Relaxed point defects in Al2CO (R-3m)

Each is one defect in a periodic cell, named by the atoms that it adds and removes. Nearby atoms may have rearranged, and its site needn't be the most stable one. Unless it was free, the lattice is the bulk crystal's, which may come from another functional.

Ag in place of one Al atom (AgAl47C24O24, charge -2), loosely relaxed in r2SCAN:
96
Lattice="-9.1875 -5.3044 0 -9.1875 5.3044 0 3.0625 -3.5363 -9.7519" pbc="T T T"
Al -7.67 -6.161 -9.741
Al -4.58 -6.163 -9.743
Al -12.219 -3.539 -9.745
Al -0.028 -3.536 -9.744
Al -7.671 -0.909 -9.746
Al -4.577 -0.91 -9.747
O -9.194 -5.274 -8.814
O -3.057 -5.275 -8.828
O -6.129 -5.216 -8.773
O -10.687 -2.669 -8.82
O -7.681 -2.673 -8.821
O -4.57 -2.672 -8.829
O -1.561 -2.659 -8.823
O -13.509 -2.498 -8.808
O 1.258 -2.491 -8.802
O -6.124 -0.316 -8.808
O -9.268 -0.043 -8.781
O -2.981 -0.049 -8.775
Al -3.068 -5.304 -6.955
Al -13.76 -2.642 -7.005
Al -4.592 -2.648 -6.955
Al 1.509 -2.635 -6.996
Al -6.125 -0.022 -7.007
Al -9.181 -5.304 -6.932
Al -6.126 -5.284 -6.928
Al -10.721 -2.661 -6.943
Al -1.526 -2.653 -6.946
Al -7.659 -2.648 -6.944
Al -9.205 -0.006 -6.94
Al -3.043 -0.01 -6.93
C -12.251 -3.542 -6.164
C -6.123 -3.516 -6.159
C -3.063 -3.534 -6.174
C -13.784 -0.881 -6.168
C -10.733 -0.89 -6.163
C -7.664 -0.877 -6.168
C -4.59 -0.881 -6.168
C -9.188 1.763 -6.166
C -6.125 1.771 -6.244
C -7.653 -6.18 -6.138
C -9.187 -3.538 -6.143
C -1.514 -0.888 -6.134
Al -10.731 -4.414 -4.851
Al -4.587 -4.42 -4.878
Al -15.302 -1.778 -4.91
Al -12.255 -1.77 -4.89
Al -9.189 -1.761 -4.875
Al -6.126 -1.759 -4.89
Al -3.071 -1.775 -4.877
Al 0.006 -1.786 -4.865
Al -10.724 0.882 -4.879
Al -7.651 0.885 -4.911
Al -4.6 0.883 -4.909
Al -7.643 -4.411 -4.849
C -6.109 -5.291 -3.607
C -10.735 -2.651 -3.603
C -1.528 -2.671 -3.604
C -13.796 -2.648 -3.608
C -7.644 -2.648 -3.602
C -4.577 -2.645 -3.59
C -12.251 -0.001 -3.591
C -9.194 -0.022 -3.594
C -6.128 -0.002 -3.608
C -3.072 0.005 -3.608
C -7.656 2.634 -3.622
C -9.184 -5.306 -3.472
Al -12.268 -3.532 -2.821
Al -9.188 -3.475 -2.779
Al -6.11 -3.525 -2.815
Al -16.783 -0.917 -2.793
Al -13.782 -0.882 -2.806
Al -10.729 -0.89 -2.798
Al -7.654 -0.882 -2.806
Al -4.596 -0.875 -2.807
Al -1.581 -0.916 -2.786
Al -9.184 1.747 -2.824
Al -12.245 1.763 -2.797
Al -6.129 1.761 -2.814
O -12.318 -3.496 -0.968
O -6.055 -3.5 -0.966
O -9.188 -3.084 -0.987
O -16.45 -1.113 -0.994
O -1.92 -1.107 -0.991
O -9.185 1.693 -0.971
O -13.73 -0.882 -0.925
O -4.644 -0.874 -0.927
O -10.749 -0.844 -0.92
O -7.628 -0.843 -0.926
O -12.268 1.724 -0.921
O -6.103 1.722 -0.931
Ag -9.185 -5.304 -0.474
Al -13.779 -2.653 -0.003
Al -4.594 -2.653 -0.005
Al -12.25 -0.002 -0.002
Al -9.188 0.001 -0.004
Al -6.124 0.001 -0.008

Ag in place of one Al atom (AgAl47C24O24, charge -4), loosely relaxed in r2SCAN:
96
Lattice="-9.1875 -5.3044 0 -9.1875 5.3044 0 3.0625 -3.5363 -9.7519" pbc="T T T"
Al -1.529 -6.138 -9.729
Al -6.164 -3.562 -9.718
Al -0.058 -3.518 -9.748
Ag -6.009 1.269 -9.242
O -9.23 -5.396 -8.833
O -6.065 -5.336 -8.805
O -3.064 -5.245 -8.834
O -4.575 -2.699 -8.838
O -10.653 -2.642 -8.829
O -1.583 -2.629 -8.827
O 1.268 -2.521 -8.8
O -13.419 -2.431 -8.796
O -2.862 0.036 -8.808
O -9.391 0.101 -8.773
O -7.717 -3.291 -8.749
O -7.011 -1.135 -8.294
Al -7.62 -2.502 -7.088
Al -9.183 -5.267 -6.968
Al -6.135 -5.251 -6.961
Al -3.075 -5.272 -6.966
Al -13.749 -2.613 -7.007
Al -10.701 -2.63 -6.953
Al -4.615 -2.613 -6.983
Al 1.489 -2.616 -6.978
Al -6.228 -0.071 -7.023
Al -3.063 0.029 -6.963
Al -1.542 -2.621 -6.95
Al -9.193 0.017 -6.92
C -7.661 -6.151 -6.165
C -12.246 -3.509 -6.177
C -9.165 -3.49 -6.172
C -6.137 -3.472 -6.177
C -3.078 -3.5 -6.179
C -10.746 -0.86 -6.168
C -4.615 -0.851 -6.186
C -1.53 -0.852 -6.158
C -13.79 -0.847 -6.177
C -9.21 1.8 -6.151
C -6.135 1.793 -6.237
C -7.733 -0.831 -5.93
Al -10.718 -4.382 -4.884
Al -4.604 -4.374 -4.901
Al -7.649 -4.335 -4.918
Al -9.182 -1.756 -4.863
Al -15.308 -1.725 -4.926
Al -12.256 -1.742 -4.909
Al -6.168 -1.734 -4.887
Al -3.085 -1.739 -4.884
Al -0.009 -1.74 -4.862
Al -10.725 0.909 -4.871
Al -7.688 0.902 -4.865
Al -4.62 0.897 -4.937
C -6.094 -5.252 -3.672
C -10.724 -2.655 -3.611
C -13.797 -2.615 -3.621
C -7.649 -2.644 -3.553
C -4.576 -2.612 -3.582
C -1.542 -2.628 -3.599
C -12.247 0.029 -3.602
C -6.131 0.039 -3.573
C -3.085 0.031 -3.643
C -7.676 2.666 -3.594
C -9.19 -5.298 -3.547
C -9.221 0.019 -3.542
Al -12.273 -3.521 -2.849
Al -9.183 -3.522 -2.763
Al -6.1 -3.513 -2.824
Al -10.735 -0.895 -2.818
Al -7.67 -0.86 -2.803
Al -1.577 -0.857 -2.804
Al -16.78 -0.841 -2.835
Al -13.782 -0.844 -2.831
Al -4.601 -0.839 -2.81
Al -12.243 1.788 -2.791
Al -9.217 1.776 -2.789
Al -6.129 1.807 -2.815
O -16.268 -0.92 -1.126
O -12.324 -3.544 -0.998
O -5.995 -3.468 -0.98
O -9.167 -3.307 -0.966
O -10.746 -1.012 -0.996
O -1.924 -0.988 -1.029
O -13.644 -0.856 -0.965
O -4.676 -0.831 -0.95
O -9.318 1.66 -0.952
O -7.653 -0.863 -0.938
O -12.187 1.755 -0.879
O -6.104 1.786 -0.933
Al -10.692 2.75 -0.14
Al -13.739 -2.653 -0.009
Al -10.687 -2.704 -0.027
Al -7.665 -2.65 -0.011
Al -12.203 -0.099 -0.005
Al -6.164 0.025 -0.005
Al -15.205 0.078 -0.021
Al -7.512 2.869 -0.039

Ag in place of one Al atom (AgAl47C24O24, charge -3, atomic moments summing to 0.6 μB), loosely relaxed in r2SCAN:
96
Lattice="-9.1875 -5.3044 0 -9.1875 5.3044 0 3.0625 -3.5363 -9.7519" pbc="T T T"
Al -4.579 -6.165 -9.751
Al -7.67 -6.167 -9.749
O -9.193 -5.271 -8.817
O -3.058 -5.271 -8.82
O -6.122 -5.194 -8.766
O -10.689 -2.666 -8.821
O -7.679 -2.67 -8.821
O -4.568 -2.67 -8.822
O -1.564 -2.667 -8.823
O -13.494 -2.485 -8.797
O 1.241 -2.487 -8.798
O -6.124 -0.332 -8.797
O -9.277 -0.051 -8.769
O -2.977 -0.05 -8.771
Al -3.07 -5.304 -6.95
Al -10.722 -2.656 -6.951
Al -1.528 -2.659 -6.952
Al -13.76 -2.638 -7.004
Al -7.657 -2.644 -6.951
Al -4.589 -2.645 -6.952
Al 1.511 -2.64 -7.003
Al -6.122 -0.024 -7.003
Al -9.18 -5.304 -6.943
Al -6.124 -5.283 -6.932
Al -9.204 -0.011 -6.935
Al -3.045 -0.008 -6.934
C -7.648 -6.184 -6.164
C -12.249 -3.539 -6.166
C -9.186 -3.53 -6.17
C -6.122 -3.514 -6.161
C -3.063 -3.535 -6.166
C -13.785 -0.878 -6.159
C -10.735 -0.889 -6.159
C -7.661 -0.878 -6.163
C -4.586 -0.881 -6.161
C -1.519 -0.894 -6.161
C -9.19 1.759 -6.166
C -6.123 1.77 -6.238
Al -10.72 -4.419 -4.868
Al -7.653 -4.417 -4.867
Al -4.593 -4.42 -4.87
Al -15.312 -1.771 -4.904
Al -12.253 -1.772 -4.884
Al -9.188 -1.772 -4.87
Al -6.126 -1.763 -4.884
Al -3.06 -1.77 -4.869
Al 0.005 -1.778 -4.881
Al -10.723 0.883 -4.871
Al -7.651 0.886 -4.908
Al -4.592 0.884 -4.906
C -9.184 -5.313 -3.629
C -6.118 -5.294 -3.607
C -10.726 -2.656 -3.606
C -7.651 -2.654 -3.605
C -1.527 -2.665 -3.603
C -13.794 -2.649 -3.605
C -4.581 -2.648 -3.587
C -12.253 -0.002 -3.585
C -9.192 -0.02 -3.59
C -6.123 -0.001 -3.605
C -3.064 0.003 -3.608
C -7.657 2.639 -3.622
Al -12.258 -3.537 -2.819
Al -9.189 -3.526 -2.762
Al -6.12 -3.531 -2.812
Al -16.822 -0.897 -2.783
Al -13.788 -0.882 -2.803
Al -10.726 -0.893 -2.797
Al -7.652 -0.886 -2.805
Al -4.59 -0.876 -2.805
Al -1.544 -0.894 -2.772
Al -12.244 1.766 -2.793
Al -9.184 1.755 -2.823
Al -6.13 1.765 -2.811
O -12.336 -3.487 -0.97
O -6.042 -3.488 -0.965
O -9.187 -2.985 -1.003
O -16.39 -1.156 -1.01
O -1.987 -1.156 -1.004
O -9.184 1.678 -0.972
O -13.722 -0.879 -0.927
O -4.656 -0.876 -0.929
O -10.757 -0.828 -0.923
O -7.615 -0.827 -0.93
O -12.273 1.71 -0.922
O -6.099 1.71 -0.933
Ag -9.188 -5.295 -0.607
Al -4.591 -2.65 -0.005
Al -15.292 0.002 -0.004
Al -12.251 -0.001 -0.002
Al -9.186 -0.001 -0.006
Al -6.124 0.002 -0.007
Al -3.085 0.001 -0.003
Al -10.728 2.627 0.001
Al -7.646 2.628 -0.002
Al -4.598 2.654 -0.004

Ag in place of one Al atom (AgAl47C24O24, charge +2), relaxed in r2SCAN:
96
Lattice="-9.1875 -5.3044 0 -9.1875 5.3044 0 3.0625 -3.5363 -9.7519" pbc="T T T"
Al -6.123 -8.838 -9.751
O -9.181 -5.303 -8.843
O -6.123 -5.305 -8.834
O -3.065 -5.303 -8.83
O -13.783 -2.652 -8.832
O -10.723 -2.656 -8.833
O -7.65 -2.658 -8.833
O -4.598 -2.659 -8.84
O -1.523 -2.656 -8.841
O 1.531 -2.65 -8.834
O -9.187 0 -8.837
O -6.126 0 -8.836
O -3.064 0.007 -8.847
Al -9.147 -5.267 -6.982
Al -6.127 -5.298 -6.961
Al -3.066 -5.336 -6.969
Al -4.623 -2.66 -6.979
Al -1.496 -2.656 -6.978
Al -13.781 -2.645 -6.962
Al -10.724 -2.642 -6.964
Al -7.654 -2.647 -6.962
Al 1.53 -2.646 -6.962
Al -9.186 0.01 -6.962
Al -6.164 0.03 -6.975
Al -3.061 0.035 -6.984
C -7.657 -6.184 -6.173
C -12.25 -3.525 -6.155
C -9.187 -3.522 -6.175
C -6.129 -3.537 -6.152
C -3.057 -3.545 -6.194
C -13.783 -0.877 -6.169
C -10.716 -0.872 -6.171
C -7.659 -0.882 -6.176
C -4.622 -0.865 -6.213
C -1.496 -0.86 -6.223
C -6.125 1.778 -6.178
C -9.179 1.771 -6.149
Al -10.702 -4.404 -4.889
Al -7.654 -4.421 -4.878
Al -4.609 -4.44 -4.871
Al -15.316 -1.77 -4.881
Al -12.249 -1.77 -4.879
Al -9.182 -1.77 -4.878
Al -6.144 -1.774 -4.878
Ag -3.062 -1.77 -4.879
Al 0.02 -1.766 -4.881
Al -10.702 0.866 -4.875
Al -7.654 0.882 -4.878
Al -4.609 0.899 -4.884
C -9.182 -5.306 -3.608
C -6.122 -5.324 -3.584
C -13.782 -2.668 -3.587
C -10.714 -2.663 -3.589
C -7.654 -2.658 -3.585
C -12.249 -0.013 -3.604
C -9.187 -0.013 -3.581
C -6.13 -0.008 -3.609
C -3.066 0.006 -3.564
C -7.652 2.649 -3.583
C -4.628 -2.68 -3.536
C -1.502 -2.674 -3.546
Al -6.165 -3.578 -2.778
Al -12.245 -3.508 -2.789
Al -9.182 -3.545 -2.796
Al -16.845 -0.891 -2.797
Al -13.774 -0.899 -2.793
Al -10.719 -0.895 -2.796
Al -7.654 -0.892 -2.796
Al -4.625 -0.884 -2.78
Al -1.5 -0.879 -2.781
Al -12.25 1.73 -2.776
Al -9.146 1.735 -2.784
Al -6.126 1.754 -2.797
O -12.245 -3.541 -0.928
O -9.186 -3.538 -0.924
O -6.13 -3.54 -0.917
O -16.849 -0.881 -0.925
O -13.776 -0.886 -0.923
O -10.715 -0.887 -0.927
O -7.654 -0.889 -0.924
O -4.6 -0.884 -0.917
O -1.525 -0.881 -0.92
O -12.247 1.758 -0.913
O -9.186 1.766 -0.923
O -6.125 1.764 -0.923
Al -10.713 -2.654 -0.004
Al -7.659 -2.653 -0.001
Al -15.314 0 -0.006
Al -12.247 -0.002 -0.001
Al -9.189 -0.005 -0.008
Al -6.127 -0.001 -0.004
Al -3.059 -0.002 -0.002
Al -13.781 2.648 0
Al -10.717 2.648 0
Al -7.656 2.653 -0.007
Al -4.593 2.652 -0.006

Ag in place of one Al atom (AgAl47C24O24), loosely relaxed in r2SCAN:
96
Lattice="-9.1875 -5.3044 0 -9.1875 5.3044 0 3.0625 -3.5363 -9.7519" pbc="T T T"
Al -3.063 -3.55 -9.689
Al -4.601 -0.879 -9.671
Al -1.53 -0.877 -9.679
O -6.142 -5.315 -8.857
O -7.676 -2.667 -8.851
O 1.544 -2.657 -8.854
O -13.784 -2.627 -8.853
O -9.178 -0.016 -8.855
O -9.19 -5.298 -8.839
O -3.054 -5.308 -8.839
O -4.719 -2.738 -8.775
O -1.414 -2.721 -8.776
O -10.706 -2.626 -8.85
O -6.133 -0.002 -8.837
O -3.057 0.148 -8.779
Al -9.196 -5.279 -6.965
Al -6.135 -5.284 -6.977
Al -3.06 -5.281 -6.965
Al -13.781 -2.624 -6.975
Al -10.717 -2.627 -6.971
Al -7.665 -2.649 -6.973
Al 1.524 -2.635 -6.976
Al -9.184 0.017 -6.973
Al -6.131 0.009 -6.961
Al -4.616 -2.657 -6.946
Al -1.52 -2.646 -6.946
Al -3.07 0.048 -6.945
C -7.665 -6.165 -6.212
C -12.245 -3.496 -6.178
C -9.197 -3.519 -6.175
C -6.145 -3.532 -6.151
C -3.063 -3.519 -6.173
C -13.786 -0.85 -6.213
C -10.716 -0.86 -6.184
C -7.667 -0.883 -6.209
C -4.588 -0.877 -6.207
C -1.538 -0.863 -6.186
C -9.183 1.774 -6.178
C -6.126 1.787 -6.209
Al -10.739 -4.399 -4.891
Al -7.661 -4.424 -4.893
Al -4.591 -4.432 -4.892
Al -15.315 -1.77 -4.913
Al -9.176 -1.756 -4.902
Al -6.142 -1.79 -4.916
Al -3.079 -1.751 -4.904
Al -12.238 -1.738 -4.929
Al -0.014 -1.737 -4.928
Al -10.697 0.89 -4.89
Al -7.633 0.902 -4.886
Al -4.641 0.912 -4.874
C -6.125 -0.115 -3.753
C -13.702 -2.617 -3.735
C -7.728 2.685 -3.729
C -9.186 -5.321 -3.601
C -6.118 -5.331 -3.596
C -10.726 -2.674 -3.6
C -7.665 -2.681 -3.59
C -4.578 -2.673 -3.596
C -1.511 -2.671 -3.604
C -12.238 -0.011 -3.599
C -9.176 -0.025 -3.593
C -3.064 -0.02 -3.601
Al -12.277 -3.557 -2.81
Al -9.187 -3.562 -2.806
Al -6.117 -3.562 -2.811
Al -16.832 -0.93 -2.807
Al -13.773 -0.932 -2.81
Al -10.713 -0.907 -2.811
Al -7.62 -0.895 -2.817
Al -4.617 -0.889 -2.822
Al -1.526 -0.905 -2.815
Al -12.234 1.746 -2.812
Al -9.149 1.744 -2.806
Ag -6.127 1.77 -2.603
O -12.256 -3.533 -0.927
O -9.191 -3.543 -0.938
O -6.119 -3.537 -0.935
O -16.852 -0.887 -0.923
O -13.77 -0.884 -0.926
O -10.723 -0.894 -0.935
O -7.646 -0.898 -0.929
O -4.597 -0.89 -0.932
O -1.526 -0.891 -0.935
O -12.24 1.765 -0.943
O -9.184 1.767 -0.924
O -6.131 1.765 -0.459
Al -9.183 -5.304 -0.017
Al -10.724 -2.662 -0.017
Al -7.66 -2.649 -0.018
Al -4.585 -2.647 -0.023
Al -15.309 0.013 -0.001
Al -12.256 0.001 -0.023
Al -9.195 -0.012 -0.006
Al -3.058 -0.008 -0.003
Al -10.717 2.642 -0.016

Ag in place of one Al atom (AgAl47C24O24, charge -1, atomic moments summing to 0.6 μB), loosely relaxed in r2SCAN:
96
Lattice="-9.1875 -5.3044 0 -9.1875 5.3044 0 3.0625 -3.5363 -9.7519" pbc="T T T"
Al -3.065 -3.551 -9.684
Al -12.248 -3.522 -9.75
Al -4.607 -0.877 -9.667
Al -1.53 -0.872 -9.676
O -6.143 -5.317 -8.852
O 1.54 -2.655 -8.851
O -9.18 -0.016 -8.853
O -9.192 -5.295 -8.834
O -3.054 -5.307 -8.833
O -7.677 -2.669 -8.85
O -4.724 -2.744 -8.77
O -1.415 -2.722 -8.77
O -13.783 -2.626 -8.85
O -10.704 -2.623 -8.848
O -6.135 -0.001 -8.835
O -3.053 0.153 -8.775
Al -9.196 -5.285 -6.952
Al -6.136 -5.295 -6.962
Al -3.059 -5.29 -6.952
Al -7.663 -2.657 -6.963
Al -13.775 -2.633 -6.963
Al -10.712 -2.635 -6.961
Al 1.524 -2.646 -6.963
Al -9.183 0.007 -6.962
Al -6.128 0.001 -6.95
Al -4.617 -2.665 -6.935
Al -1.521 -2.657 -6.933
Al -3.064 0.041 -6.934
C -7.668 -6.173 -6.21
C -12.238 -3.502 -6.178
C -9.192 -3.524 -6.17
C -3.066 -3.527 -6.168
C -13.785 -0.857 -6.21
C -10.716 -0.868 -6.176
C -7.665 -0.891 -6.211
C -4.583 -0.884 -6.212
C -1.536 -0.873 -6.178
C -9.185 1.764 -6.177
C -6.123 1.78 -6.218
C -6.145 -3.54 -6.147
Al -10.733 -4.397 -4.882
Al -7.659 -4.431 -4.881
Al -4.596 -4.439 -4.879
Al -15.317 -1.793 -4.887
Al -9.171 -1.758 -4.89
Al -6.138 -1.792 -4.909
Al -3.08 -1.755 -4.892
Al -12.235 -1.746 -4.914
Al -0.015 -1.744 -4.91
Al -10.7 0.89 -4.879
Al -7.625 0.908 -4.874
Al -4.642 0.917 -4.866
C -6.125 -0.108 -3.767
C -13.703 -2.605 -3.747
C -7.736 2.694 -3.74
C -9.191 -5.31 -3.592
C -6.126 -5.321 -3.586
C -10.719 -2.661 -3.589
C -7.663 -2.67 -3.584
C -4.585 -2.666 -3.59
C -1.525 -2.661 -3.593
C -12.245 -0.003 -3.592
C -9.183 -0.012 -3.585
C -3.063 -0.006 -3.593
Al -12.285 -3.535 -2.819
Al -9.188 -3.549 -2.809
Al -6.122 -3.55 -2.813
Al -16.84 -0.927 -2.813
Al -13.782 -0.925 -2.819
Al -10.718 -0.893 -2.813
Al -7.62 -0.876 -2.828
Al -4.623 -0.873 -2.833
Al -1.531 -0.893 -2.814
Al -12.243 1.757 -2.814
Al -9.152 1.764 -2.814
Ag -6.126 1.764 -2.58
O -12.257 -3.525 -0.923
O -9.191 -3.539 -0.934
O -6.12 -3.533 -0.928
O -16.855 -0.885 -0.916
O -13.772 -0.88 -0.924
O -10.725 -0.89 -0.929
O -7.646 -0.897 -0.928
O -4.6 -0.886 -0.931
O -1.531 -0.885 -0.927
O -12.242 1.768 -0.937
O -9.188 1.77 -0.917
O -6.135 1.768 -0.44
Al -9.184 -5.301 -0.012
Al -10.726 -2.66 -0.013
Al -7.662 -2.646 -0.015
Al -4.586 -2.643 -0.021
Al -12.258 0.003 -0.02
Al -9.196 -0.013 -0.004
Al -3.062 -0.003 0
Al -10.719 2.644 -0.012
